Relaxed crystal structures

WNi2Ir (Cmcm), relaxed in r2SCAN:
{"group": "Cmcm", "cell": {"a": 5.26, "b": 8.994, "c": 4.28}, "sites": [["W", "4c", 0, 0.3318, 0.25], ["Ir", "4c", 0, 0.8342, 0.25], ["Ni", "8g", 0.2588, 0.0766, 0.25]]}

Re3Ni4Ir (P-6m2), relaxed in r2SCAN:
{"group": "P-6m2", "cell": {"a": 5.292, "c": 4.197}, "sites": [["Ir", "1c", "1/3", "2/3", 0], ["Ni", "3j", 0.8286, 0.1714, 0], ["Ni", "1f", "2/3", "1/3", 0.5], ["Re", "3k", 0.1593, 0.8407, 0.5]]}

WReCo3Ni3 (P-6m2), relaxed in r2SCAN:
{"group": "P-6m2", "cell": {"a": 5.082, "c": 4.115}, "sites": [["Re", "1c", "1/3", "2/3", 0], ["Ni", "3j", 0.8376, 0.1624, 0], ["W", "1f", "2/3", "1/3", 0.5], ["Co", "3k", 0.1658, 0.8342, 0.5]]}

ReNi2Os (Cmcm), relaxed in r2SCAN:
{"group": "Cmcm", "cell": {"a": 5.234, "b": 8.98, "c": 4.215}, "sites": [["Re", "4c", 0, 0.3304, 0.25], ["Os", "4c", 0, 0.833, 0.25], ["Ni", "8g", 0.2559, 0.0763, 0.25]]}

WNi2Ir (I4/mmm), relaxed in r2SCAN:
{"group": "I4/mmm", "cell": {"a": 3.684, "c": 7.482}, "sites": [["W", "2a", 0, 0, 0], ["Ir", "2b", 0, 0, 0.5], ["Ni", "4d", 0, 0.5, 0.25]]}

Ni3Os5 (P-6m2), relaxed in r2SCAN:
{"group": "P-6m2", "cell": {"a": 5.359, "c": 4.142}, "sites": [["Os", "1c", "1/3", "2/3", 0], ["Ni", "3j", 0.8305, 0.1695, 0], ["Os", "1f", "2/3", "1/3", 0.5], ["Os", "3k", 0.1604, 0.8396, 0.5]]}

Re3Ni3IrPt (P-6m2), relaxed in r2SCAN:
{"group": "P-6m2", "cell": {"a": 5.407, "c": 4.187}, "sites": [["Ir", "1c", "1/3", "2/3", 0], ["Ni", "3j", 0.8331, 0.1669, 0], ["Pt", "1f", "2/3", "1/3", 0.5], ["Re", "3k", 0.1582, 0.8418, 0.5]]}

WNi4Os3 (P-6m2), relaxed in r2SCAN:
{"group": "P-6m2", "cell": {"a": 5.323, "c": 4.159}, "sites": [["W", "1c", "1/3", "2/3", 0], ["Ni", "3j", 0.8265, 0.1735, 0], ["Ni", "1f", "2/3", "1/3", 0.5], ["Os", "3k", 0.1589, 0.8411, 0.5]]}
